Relaxed point defects in SiAl2S2 (P-3m1)

Each is one defect in a periodic cell, named by the atoms that it adds and removes. Nearby atoms may have rearranged, and its site needn't be the most stable one. Unless it was free, the lattice is the bulk crystal's, which may come from another functional.

S in place of one Al atom (Al27S29Si14, charge -3), relaxed in r2SCAN+rVV10:
70
Lattice="-7.2849 -6.3089 0 1.8212 -9.4633 0 -3.6424 0 18.8321" pbc="T T T"
Si -5.446 -13.894 0.223
Si -3.631 -10.571 0.514
Si -0.032 -10.51 0.498
Si -5.415 -7.354 0.467
Si 0.013 -4.213 0.515
Si -1.758 -7.4 0.566
Si -3.699 -4.277 0.568
S -5.415 -14.462 2.251
Al -5.698 -6.826 2.874
Al -3.712 -10.455 2.989
Al 0.01 -10.18 2.956
Al 0.13 -4.091 2.97
Al -1.82 -7.372 3.078
Al -3.691 -4.215 3.078
S -3.802 -8.291 3.704
S -1.814 -11.503 3.812
S -7.325 -8.223 3.809
S -1.713 -5.154 3.836
S -5.464 -11.396 3.971
S -0.446 -8.516 4.386
S -4.996 -5.361 4.442
S -3.644 -10.482 7.047
S -5.471 -13.641 7.061
S -7.292 -10.482 7.066
S -5.474 -7.355 7.093
S -1.852 -7.297 7.099
S -3.625 -4.141 7.146
S -1.81 -1.044 7.097
Al -1.822 -9.432 8.02
Al -7.288 -12.586 8.052
Al -3.664 -12.576 8.057
Al -5.466 -9.459 8.058
Al -7.282 -6.28 8.059
Al -3.671 -6.268 8.071
Al -1.793 -3.128 8.116
Al -7.281 -12.597 10.63
Al -5.462 -9.458 10.634
Al -1.815 -9.449 10.599
Al -7.272 -6.287 10.633
Al -3.65 -6.277 10.638
Al -5.473 -3.132 10.633
Al -1.799 -3.141 10.67
S -7.286 -14.712 11.641
S -3.632 -8.4 11.632
S -3.641 -2.084 11.643
S -5.467 -11.555 11.672
S -7.263 -8.391 11.672
S -1.815 -5.252 11.673
S -5.465 -5.232 11.67
S -3.636 -10.598 14.92
S -9.087 -7.463 14.929
S -5.49 -7.371 14.921
S -1.808 -7.41 14.923
S -7.216 -4.239 14.901
S -7.266 -10.576 15.036
S -3.621 -4.26 15.047
Al -9.041 -5.319 15.847
Al -3.676 -8.47 15.875
Al -5.434 -11.634 16.036
Al -7.253 -8.444 16.045
Al -3.636 -2.124 16.032
Al -9.089 -11.644 16.066
Al -5.466 -5.298 16.061
Si -8.994 -5.33 18.225
Si -3.733 -8.482 18.259
Si -9.102 -11.65 18.499
Si -5.451 -11.64 18.463
Si -7.233 -8.445 18.472
Si -5.48 -5.276 18.509
Si -3.632 -2.09 18.459

S in place of one Al atom (Al27S29Si14, charge -2, atomic moments summing to 0.5 μB), relaxed in r2SCAN+rVV10:
70
Lattice="-7.2849 -6.3089 0 1.8212 -9.4633 0 -3.6424 0 18.8321" pbc="T T T"
Si -5.425 -13.878 0.27
Si -3.615 -10.56 0.521
Si -0.031 -10.501 0.513
Si -5.39 -7.351 0.481
Si 0.009 -4.204 0.523
Si -1.761 -7.381 0.563
Si -3.698 -4.259 0.567
S -5.399 -14.489 2.261
Al -5.649 -6.898 2.911
Al -3.708 -10.467 3.002
Al 0.01 -10.197 2.974
Al 0.13 -4.104 2.986
Al -1.828 -7.36 3.082
Al -3.686 -4.212 3.084
S -3.8 -8.301 3.716
S -1.811 -11.505 3.811
S -7.322 -8.239 3.812
S -1.716 -5.156 3.833
S -5.458 -11.433 3.937
S -0.427 -8.495 4.346
S -5.012 -5.358 4.414
S -5.47 -13.638 7.073
S -7.29 -10.48 7.083
S -3.645 -10.48 7.062
S -5.473 -7.35 7.113
S -1.85 -7.301 7.116
S -1.814 -1.034 7.11
S -3.626 -4.142 7.155
Al -1.827 -9.432 8.048
Al -7.285 -12.586 8.069
Al -3.663 -12.576 8.073
Al -5.463 -9.455 8.078
Al -7.284 -6.274 8.077
Al -3.668 -6.267 8.092
Al -1.795 -3.122 8.124
Al -7.283 -12.588 10.649
Al -1.814 -9.436 10.627
Al -5.462 -9.447 10.654
Al -7.274 -6.278 10.653
Al -3.645 -6.275 10.659
Al -5.469 -3.124 10.651
Al -1.8 -3.129 10.681
S -7.282 -14.701 11.665
S -5.466 -11.547 11.686
S -7.265 -8.382 11.689
S -3.634 -8.395 11.66
S -5.461 -5.226 11.683
S -1.816 -5.239 11.688
S -3.639 -2.075 11.662
S -3.637 -10.597 14.917
S -9.095 -7.465 14.906
S -5.489 -7.373 14.91
S -1.817 -7.405 14.915
S -7.228 -4.24 14.881
S -7.278 -10.583 15.007
S -3.621 -4.262 15.034
Al -9.054 -5.323 15.809
Al -3.674 -8.467 15.856
Al -9.091 -11.644 16.042
Al -5.446 -11.633 15.987
Al -7.26 -8.452 15.988
Al -5.472 -5.295 16.013
Al -3.636 -2.128 16.001
Si -8.999 -5.352 18.196
Si -3.744 -8.487 18.254
Si -5.456 -11.646 18.416
Si -7.237 -8.464 18.415
Si -3.643 -2.093 18.437
Si -9.112 -11.651 18.481
Si -5.501 -5.283 18.459

S in place of one Si atom (Al28S29Si13, charge +1, atomic moments summing to 0.3 μB), loosely relaxed in r2SCAN+rVV10:
70
Lattice="-7.2849 -6.3089 0 1.8212 -9.4633 0 -3.6424 0 18.8321" pbc="T T T"
S -5.445 -13.715 0.528
Si -3.653 -10.561 0.461
Si 0.047 -10.52 0.49
Si -5.458 -7.397 0.472
Si -1.808 -7.354 0.494
Si -3.654 -4.159 0.48
Si -0.053 -4.248 0.463
Al -5.47 -13.789 2.93
Al -3.621 -10.559 2.89
Al -5.469 -7.421 2.9
Al -1.849 -7.382 2.924
Al -0.035 -4.251 2.895
Al -3.633 -4.211 2.917
Al -1.827 -1.103 2.917
S -5.473 -11.663 3.776
S -1.825 -11.589 3.924
S -7.284 -8.46 3.89
S -3.653 -8.46 3.893
S -0.01 -8.442 3.873
S -5.462 -5.292 3.856
S -1.843 -5.282 3.912
S -5.469 -13.674 7.103
S -7.287 -10.522 7.114
S -3.65 -10.522 7.108
S -5.473 -7.361 7.113
S -1.825 -7.368 7.109
S -3.656 -4.214 7.112
S -1.833 -1.057 7.112
Al -7.288 -12.63 8.128
Al -3.652 -12.627 8.13
Al -5.466 -9.471 8.129
Al -1.831 -9.472 8.13
Al -7.296 -6.314 8.127
Al -3.646 -6.32 8.129
Al -1.83 -3.168 8.125
Al -7.274 -12.614 10.711
Al -5.462 -9.465 10.712
Al -1.811 -9.467 10.713
Al -7.273 -6.313 10.709
Al -3.639 -6.313 10.712
Al -5.454 -3.159 10.712
Al -1.809 -3.156 10.709
S -7.271 -14.724 11.72
S -5.45 -11.572 11.728
S -7.278 -8.416 11.731
S -3.635 -8.422 11.722
S -5.457 -5.265 11.73
S -1.815 -5.264 11.722
S -3.63 -2.113 11.726
S -7.26 -10.533 14.924
S -1.817 -7.347 14.932
S -3.682 -4.226 14.913
S -3.612 -10.502 15.003
S -9.097 -7.361 14.999
S -5.447 -7.396 14.991
S -7.301 -4.222 14.989
Al -7.32 -14.703 15.938
Al -5.451 -11.559 15.93
Al -9.119 -11.517 15.889
Al -3.598 -8.383 15.95
Al -5.47 -5.279 15.932
Al -3.62 -2.148 15.946
Al -7.287 -8.454 15.954
Si -9.147 -11.457 18.284
Si -5.438 -11.526 18.368
Si -7.255 -8.448 18.384
Si -3.621 -8.404 18.432
Si -9.083 -5.281 18.417
Si -5.522 -5.272 18.37
Si -3.62 -2.141 18.376
